Relaxed structures from a DFT study of the gas-phase abstraction Mo(PhEt)2 + H → Mo(cyclo[C(CHCH3)CHCHCHCHCH])(PhEt) + H2; PhEt: ethylbenzene

They can include metastable forms and fragments. Learned potentials proposed many of the starting structures.

A free molecule (16 C, 20 H and 1 Mo atoms, singlet), relaxed in ωB97X-D3(BJ):
37
pbc="F F F"
Mo 0.371 0.572 -0.94
C -3.793 -0.422 1.123
H -4.157 -0.965 2.009
H -4.265 -0.867 0.232
H -4.139 0.621 1.195
C -2.265 -0.486 1.021
H -1.809 -0.057 1.928
H -1.934 -1.535 0.972
C -1.741 0.252 -0.187
C -1.437 1.643 -0.115
H -1.532 2.163 0.842
C -0.987 2.351 -1.262
H -0.739 3.412 -1.186
C -0.84 1.673 -2.502
H -0.475 2.21 -3.381
C -1.149 0.288 -2.591
H -1.024 -0.241 -3.539
C -1.597 -0.414 -1.44
H -1.817 -1.483 -1.507
C 2.307 -1.871 2.644
H 3.001 -1.079 2.967
H 2.876 -2.574 2.014
H 1.968 -2.415 3.541
C 1.123 -1.28 1.872
H 0.552 -0.599 2.522
H 0.429 -2.082 1.574
C 1.563 -0.528 0.639
C 1.886 0.858 0.709
H 1.757 1.391 1.655
C 2.343 1.56 -0.439
H 2.565 2.627 -0.374
C 2.487 0.876 -1.677
H 2.821 1.417 -2.566
C 2.18 -0.509 -1.759
H 2.278 -1.036 -2.711
C 1.723 -1.204 -0.606
H 1.47 -2.265 -0.676

A free molecule (16 C, 19 H and 1 Mo atoms, doublet), relaxed in ωB97X-D3(BJ):
36
pbc="F F F"
Mo -0.75 -0.591 0.627
C 1.492 -0.082 -3.544
H 2.065 0.701 -4.065
H 0.623 -0.343 -4.17
H 2.129 -0.979 -3.471
C 1.047 0.388 -2.156
H 0.43 1.297 -2.24
H 1.923 0.666 -1.55
C 0.258 -0.671 -1.423
C 0.908 -1.575 -0.537
H 1.986 -1.494 -0.381
C 0.167 -2.592 0.136
H 0.675 -3.289 0.805
C -1.233 -2.694 -0.074
H -1.808 -3.451 0.464
C -1.903 -1.764 -0.911
H -2.985 -1.825 -1.046
C -1.154 -0.753 -1.584
H -1.664 -0.038 -2.234
C 2.128 2.487 0.848
H 2.591 1.497 0.68
H 2.576 3.189 0.128
H 2.438 2.809 1.86
C 0.64 2.434 0.701
H 0.147 3.12 0.006
C -0.179 1.513 1.398
C -1.604 1.452 1.153
H -2.049 2.178 0.468
C -2.42 0.478 1.759
H -3.489 0.453 1.536
C -1.848 -0.522 2.598
H -2.477 -1.295 3.044
C -0.457 -0.468 2.887
H -0.009 -1.224 3.535
C 0.366 0.503 2.28
H 1.439 0.487 2.477

The reactants' complex (16 C, 21 H and 1 Mo atoms, doublet), relaxed in ωB97X-D3(BJ):
38
pbc="F F F"
Mo -0.642 -0.707 0.617
C 1.271 -0.659 -3.732
H 0.367 -0.999 -4.262
H 1.919 -1.538 -3.585
H 1.802 0.052 -4.384
C 0.908 -0.018 -2.389
H 1.82 0.336 -1.881
H 0.277 0.871 -2.553
C 0.179 -0.974 -1.476
C 0.901 -1.829 -0.592
H 1.99 -1.745 -0.538
C 0.222 -2.763 0.235
H 0.787 -3.396 0.922
C -1.196 -2.857 0.183
H -1.722 -3.561 0.832
C -1.928 -2.02 -0.702
H -3.018 -2.079 -0.736
C -1.241 -1.087 -1.526
H -1.808 -0.431 -2.192
C 0.789 3.814 0.896
H 1.355 3.7 1.834
H -0.197 4.233 1.153
H 1.317 4.545 0.264
C 0.639 2.466 0.182
H 1.632 2.07 -0.088
H 0.09 2.6 -0.764
C -0.082 1.447 1.029
C 0.639 0.609 1.93
H 1.73 0.671 1.961
C -0.041 -0.32 2.763
H 0.527 -0.97 3.432
C -1.457 -0.42 2.707
H -1.98 -1.147 3.331
C -2.19 0.417 1.822
H -3.278 0.336 1.766
C -1.504 1.345 0.992
H -2.068 1.974 0.298
H 3.19 -1.967 2.253
